Relaxed crystal structures

SmGa2Al2 (I4/mmm), relaxed in r2SCAN:
{"group": "I4/mmm", "cell": {"a": 4.157, "c": 11.14}, "sites": [["Sm", "2a", 0, 0, 0], ["Al", "4d", 0, 0.5, 0.25], ["Ga", "4e", 0, 0, 0.3894]]}

SmZn2Al2 (I4/mmm), relaxed in r2SCAN:
{"group": "I4/mmm", "cell": {"a": 4.14, "c": 10.852}, "sites": [["Sm", "2a", 0, 0, 0], ["Al", "4d", 0, 0.5, 0.25], ["Zn", "4e", 0, 0, 0.3894]]}

SmAl2Ge2 (P-3m1), relaxed in r2SCAN:
{"group": "P-3m1", "cell": {"a": 4.242, "c": 6.807}, "sites": [["Sm", "1a", 0, 0, 0], ["Al", "2d", "1/3", "2/3", 0.6407], ["Ge", "2d", "1/3", "2/3", 0.2654]]}

SrSmAl8 (P4/mmm), relaxed in r2SCAN:
{"group": "P4/mmm", "cell": {"a": 4.338, "c": 11.22}, "sites": [["Sm", "1a", 0, 0, 0], ["Sr", "1d", 0.5, 0.5, 0.5], ["Al", "4i", 0, 0.5, 0.2448], ["Al", "2h", 0.5, 0.5, 0.1109], ["Al", "2g", 0, 0, 0.3817]]}

LaSmAl (Pnma), relaxed in r2SCAN:
{"group": "Pnma", "cell": {"a": 6.812, "b": 5.303, "c": 9.831}, "sites": [["Sm", "4c", 0.0105, 0.25, 0.698], ["La", "4c", 0.1982, 0.25, 0.0807], ["Al", "4c", 0.2089, 0.25, 0.4009]]}

La3SmAl2 (P21/m), relaxed in r2SCAN:
{"group": "P2_1/m", "cell": {"a": 6.852, "b": 5.326, "c": 9.88, "beta": 90.13}, "sites": [["Sm", "2e", 0.0167, 0.25, 0.7081], ["La", "2e", 0.5068, 0.25, 0.8132], ["La", "2e", 0.2184, 0.25, 0.0845], ["La", "2e", 0.6929, 0.25, 0.4248], ["Al", "2e", 0.1967, 0.25, 0.4051], ["Al", "2e", 0.7377, 0.25, 0.1059]]}

SmAcAl (Pnma), relaxed in r2SCAN:
{"group": "Pnma", "cell": {"a": 6.94, "b": 5.424, "c": 10.21}, "sites": [["Sm", "4c", 0.008, 0.25, 0.6925], ["Ac", "4c", 0.1821, 0.25, 0.0837], ["Al", "4c", 0.1909, 0.25, 0.4033]]}

SrSmAl8 (C2/m), relaxed in r2SCAN:
{"group": "C2/m", "cell": {"a": 12.008, "b": 4.369, "c": 8.672, "beta": 111.81}, "sites": [["Sm", "2a", 0, 0, 0], ["Sr", "2c", 0, 0, 0.5], ["Al", "4i", 0.3955, 0, 0.184], ["Al", "4i", 0.375, 0, 0.6902], ["Al", "4i", 0.757, 0, 0.1229], ["Al", "4i", 0.7442, 0, 0.6419]]}

SmAl3Ge (I4mm), relaxed in r2SCAN:
{"group": "I4mm", "cell": {"a": 4.192, "c": 11.219}, "sites": [["Sm", "2a", 0, 0, 0], ["Al", "4b", 0, 0.5, 0.2479], ["Ge", "2a", 0, 0, 0.3906], ["Al", "2a", 0, 0, 0.6138]]}

La3SmAl2 (Pmc21), relaxed in PBEsol:
{"group": "Pmc2_1", "cell": {"a": 5.097, "b": 10.035, "c": 6.639}, "sites": [["Sm", "2a", 0, 0.4552, 0.011], ["La", "2b", 0.5, 0.0552, 0.8855], ["La", "2a", 0, 0.8241, 0.1643], ["La", "2b", 0.5, 0.6814, 0.7754], ["Al", "2a", 0, 0.1421, 0.1687], ["Al", "2b", 0.5, 0.3707, 0.7574]]}

La3SmAl2 (Pmc21), relaxed in r2SCAN:
{"group": "Pmc2_1", "cell": {"a": 5.332, "b": 9.918, "c": 6.846}, "sites": [["Sm", "2a", 0, 0.4468, 0.011], ["La", "2b", 0.5, 0.0539, 0.9896], ["La", "2a", 0, 0.8297, 0.2059], ["La", "2b", 0.5, 0.6677, 0.8001], ["Al", "2a", 0, 0.1538, 0.219], ["Al", "2b", 0.5, 0.3525, 0.7874]]}

LaSmAl (Pnma), relaxed in r2SCAN:
{"group": "Pnma", "cell": {"a": 6.71, "b": 5.301, "c": 9.899}, "sites": [["La", "4c", 0.0241, 0.25, 0.7016], ["Sm", "4c", 0.1955, 0.25, 0.0782], ["Al", "4c", 0.219, 0.25, 0.3988]]}

La3SmAl2 (Fmm2), relaxed in r2SCAN:
{"group": "Fmm2", "cell": {"a": 5.256, "b": 11.433, "c": 11.741}, "sites": [["Sm", "4a", 0, 0, 0.16], ["La", "4a", 0, 0, 0.8489], ["La", "8c", 0, 0.1559, 0.5001], ["Al", "8b", 0.25, 0.25, 0.2484]]}
